Relaxed structures from a DFT study of interstitial Cu at the Σ5 (210)[001] symmetric tilt grain boundary in diamond-cubic Si

They can include metastable forms and reference structures, such as a clean host or a free molecule. Learned potentials proposed many of the starting structures, and made any amorphous part.

A periodic cell (CuSi144, net moment 0.2 μB), relaxed in r2SCAN:
145
Lattice="8.1664 6.0868 0 -8.1664 6.0868 0 0 0 29.2771" pbc="T T T"
Si -2.722 2.876 -0.001
Si 2.723 2.876 -0.001
Si 0.001 8.964 -0.002
Si -0.911 4.256 0.759
Si 4.533 4.256 0.759
Si 1.811 10.344 0.759
Si -7.691 6.141 1.108
Si -2.247 6.14 1.107
Si 3.198 6.14 1.108
Si 1.751 1.854 1.862
Si -0.972 7.941 1.859
Si 4.473 7.941 1.861
Si 0.379 3.618 2.58
Si -2.343 9.704 2.58
Si 3.1 9.705 2.579
Si -3.666 5.49 2.951
Si 1.78 5.49 2.952
Si 7.223 5.49 2.951
Si -5.021 7.294 3.647
Si 0.422 7.295 3.642
Si 5.868 7.295 3.646
Si -0.982 3.029 4.365
Si -3.703 9.114 4.365
Si 1.737 9.115 4.361
Si -2.339 4.892 4.831
Si 3.11 4.893 4.83
Si 0.383 10.98 4.83
Si -6.401 6.689 5.473
Si -0.958 6.69 5.468
Si 4.49 6.691 5.472
Si 0.412 2.416 6.148
Si -2.311 8.501 6.149
Si 3.129 8.5 6.142
Si -3.693 4.278 6.665
Si 1.761 4.281 6.667
Si -0.964 10.368 6.669
Si -5.058 6.083 7.316
Si 0.395 6.088 7.304
Si 5.837 6.087 7.314
Si -0.959 1.802 7.962
Si -3.688 7.887 7.96
Si 1.759 7.893 7.957
Si -2.322 3.657 8.474
Si 3.141 3.674 8.478
Si 0.411 9.756 8.481
Si -0.978 5.478 9.119
Si -6.399 5.481 9.161
Si 4.494 5.485 9.156
Si 0.392 1.197 9.801
Si -2.332 7.277 9.793
Si 3.114 7.282 9.787
Si -3.699 3.048 10.267
Si 1.755 3.055 10.264
Si -0.979 9.142 10.263
Si 0.405 4.895 10.949
Si -5.023 4.858 10.985
Si 5.881 4.88 10.978
Si -3.638 6.633 11.67
Si 1.768 6.693 11.659
Si 7.228 6.683 11.677
Si 3.148 2.43 12.034
Si -2.366 2.438 12.07
Si 0.371 8.561 12.057
Si -1.004 4.222 12.775
Si 4.491 4.225 12.765
Si 1.75 10.318 12.78
Cu 1.515 4.078 12.995
Si 3.105 5.947 13.532
Si -7.71 6.025 13.527
Si -2.247 6.029 13.543
Si 1.833 1.804 13.894
Si -0.91 7.914 13.879
Si 4.502 7.871 13.876
Si -2.711 9.306 14.639
Si 2.727 9.288 14.636
Si -0.011 3.213 14.681
Si -1.853 1.815 15.391
Si -4.517 7.934 15.411
Si 0.911 7.921 15.4
Si 7.685 6.043 15.747
Si -3.2 6.034 15.755
Si 2.238 6.037 15.777
Si -4.473 4.229 16.498
Si 0.971 4.236 16.534
Si -1.747 10.327 16.507
Si -3.104 2.471 17.234
Si 2.347 2.47 17.232
Si -0.377 8.558 17.223
Si -7.222 6.687 17.592
Si -1.777 6.687 17.598
Si 3.667 6.694 17.612
Si -5.869 4.879 18.285
Si -0.428 4.881 18.308
Si 5.022 4.884 18.292
Si -1.741 3.058 19.014
Si 3.709 3.061 19.013
Si 0.982 9.147 19.009
Si -0.381 1.195 19.475
Si -3.104 7.282 19.478
Si 2.337 7.286 19.485
Si -4.488 5.485 20.113
Si 0.958 5.488 20.126
Si 6.403 5.486 20.117
Si -3.135 3.672 20.795
Si 2.314 3.674 20.795
Si -0.409 9.76 20.794
Si 0.967 1.806 21.314
Si -1.754 7.892 21.316
Si 3.687 7.893 21.32
Si -5.831 6.088 21.958
Si -0.387 6.09 21.967
Si 5.058 6.089 21.96
Si -1.757 4.285 22.606
Si 3.69 4.285 22.607
Si 0.967 10.371 22.606
Si -0.41 2.418 23.126
Si -3.131 8.504 23.127
Si 2.312 8.505 23.131
Si -4.486 6.691 23.802
Si 0.958 6.692 23.808
Si 6.402 6.692 23.803
Si -3.105 4.895 24.445
Si 2.34 4.895 24.445
Si -0.383 10.982 24.444
Si 0.983 3.03 24.909
Si -1.738 9.117 24.91
Si 3.705 9.118 24.912
Si -5.867 7.296 25.628
Si -0.423 7.297 25.631
Si 5.021 7.296 25.629
Si -7.222 5.491 26.324
Si -1.778 5.491 26.324
Si 3.667 5.491 26.325
Si -0.377 3.619 26.695
Si -3.099 9.706 26.695
Si 2.345 9.706 26.696
Si -1.75 1.855 27.413
Si -4.472 7.941 27.413
Si 0.973 7.941 27.415
Si -3.198 6.141 28.168
Si 2.247 6.14 28.168
Si 7.691 6.141 28.168
Si -4.532 4.257 28.517
Si 0.912 4.256 28.517
Si -1.81 10.344 28.516

A periodic cell (CuSi144, net moment 0.2 μB), relaxed in r2SCAN:
145
Lattice="8.1664 6.0868 0 -8.1664 6.0868 0 0 0 29.2771" pbc="T T T"
Si -2.722 2.878 -0.001
Si 2.722 2.878 0
Si 0.001 8.965 0.002
Si -0.912 4.258 0.761
Si 4.533 4.258 0.76
Si 1.811 10.346 0.76
Si -7.69 6.143 1.107
Si -2.247 6.142 1.11
Si 3.198 6.142 1.109
Si 1.751 1.856 1.863
Si -0.971 7.943 1.863
Si 4.473 7.943 1.861
Si 0.378 3.62 2.582
Si -2.343 9.707 2.581
Si 3.101 9.708 2.58
Si 7.224 5.493 2.949
Si -3.665 5.492 2.954
Si 1.779 5.492 2.952
Si -5.021 7.298 3.647
Si 0.424 7.297 3.648
Si 5.869 7.298 3.643
Si -0.983 3.031 4.366
Si -3.704 9.117 4.366
Si 1.739 9.118 4.363
Si -2.339 4.895 4.834
Si 3.107 4.894 4.831
Si 0.384 10.983 4.828
Si -6.402 6.693 5.473
Si -0.956 6.691 5.473
Si 4.489 6.693 5.466
Si 0.409 2.418 6.15
Si -2.311 8.504 6.149
Si 3.134 8.505 6.143
Si -3.689 4.284 6.671
Si 1.757 4.283 6.667
Si -0.965 10.372 6.664
Si -5.057 6.089 7.316
Si 0.39 6.086 7.314
Si 5.834 6.09 7.308
Si -0.968 1.807 7.963
Si -3.687 7.892 7.962
Si 1.757 7.894 7.952
Si -2.315 3.672 8.486
Si 3.131 3.671 8.481
Si 0.415 9.761 8.473
Si 4.484 5.489 9.144
Si -6.401 5.487 9.159
Si -0.954 5.481 9.156
Si 0.384 1.197 9.801
Si -2.332 7.279 9.794
Si 3.109 7.286 9.787
Si -0.978 9.146 10.25
Si -3.707 3.06 10.273
Si 1.74 3.059 10.265
Si -5.024 4.884 10.986
Si 0.415 4.873 10.987
Si 5.881 4.889 10.951
Si 1.755 6.697 11.643
Si -3.656 6.678 11.671
Si 7.215 6.691 11.677
Si 3.111 2.454 12.035
Si 0.376 8.57 12.039
Si -2.354 2.468 12.064
Si 4.486 4.238 12.737
Si -0.975 4.231 12.782
Si 1.744 10.333 12.775
Si -7.724 6.031 13.53
Si -2.241 6.039 13.526
Si 3.19 6.071 13.467
Si 1.821 1.827 13.871
Si -0.909 7.93 13.857
Si 4.537 7.936 13.905
Si -2.728 9.315 14.625
Si 2.717 9.314 14.638
Si -0.006 3.228 14.655
Cu 2.751 4.048 14.657
Si -1.823 1.844 15.422
Si -4.549 7.905 15.411
Si 0.898 7.936 15.371
Si -3.166 6.025 15.749
Si 7.678 6.04 15.753
Si 2.247 6.07 15.81
Si -4.476 4.245 16.503
Si 0.951 4.238 16.54
Si -1.755 10.318 16.495
Si -3.108 2.482 17.24
Si 2.324 2.452 17.242
Si -0.375 8.554 17.213
Si -7.243 6.677 17.609
Si -1.776 6.689 17.602
Si 3.68 6.695 17.636
Si -5.872 4.884 18.292
Si -0.443 4.888 18.327
Si 5.021 4.872 18.29
Si -1.752 3.059 19.028
Si 3.696 3.058 19.011
Si 0.979 9.147 19.004
Si -0.399 1.192 19.486
Si -3.112 7.284 19.477
Si 2.329 7.286 19.493
Si -4.493 5.488 20.119
Si 0.955 5.487 20.134
Si 6.391 5.48 20.122
Si -3.142 3.674 20.806
Si 2.309 3.671 20.797
Si -0.412 9.759 20.792
Si 0.96 1.805 21.317
Si -1.759 7.893 21.315
Si 3.682 7.893 21.326
Si -5.835 6.09 21.962
Si -0.393 6.09 21.971
Si 5.049 6.085 21.965
Si -1.76 4.285 22.614
Si 3.683 4.282 22.611
Si 0.964 10.371 22.606
Si -0.414 2.418 23.13
Si -3.133 8.505 23.129
Si 2.307 8.505 23.135
Si -4.489 6.693 23.805
Si 0.953 6.692 23.811
Si 6.398 6.691 23.804
Si 2.335 4.894 24.448
Si -0.385 10.982 24.444
Si -3.109 4.896 24.45
Si 0.98 3.03 24.913
Si -1.74 9.117 24.912
Si 3.703 9.118 24.915
Si -5.869 7.298 25.631
Si -0.426 7.298 25.635
Si 5.019 7.297 25.631
Si -7.223 5.492 26.324
Si -1.78 5.493 26.329
Si 3.665 5.492 26.326
Si -0.379 3.621 26.698
Si -3.1 9.708 26.697
Si 2.343 9.708 26.698
Si -1.751 1.856 27.415
Si -4.473 7.943 27.415
Si 0.972 7.943 27.417
Si -3.198 6.143 28.172
Si 2.246 6.142 28.17
Si 7.691 6.142 28.168
Si -4.533 4.259 28.518
Si 0.911 4.258 28.518
Si -1.81 10.345 28.517
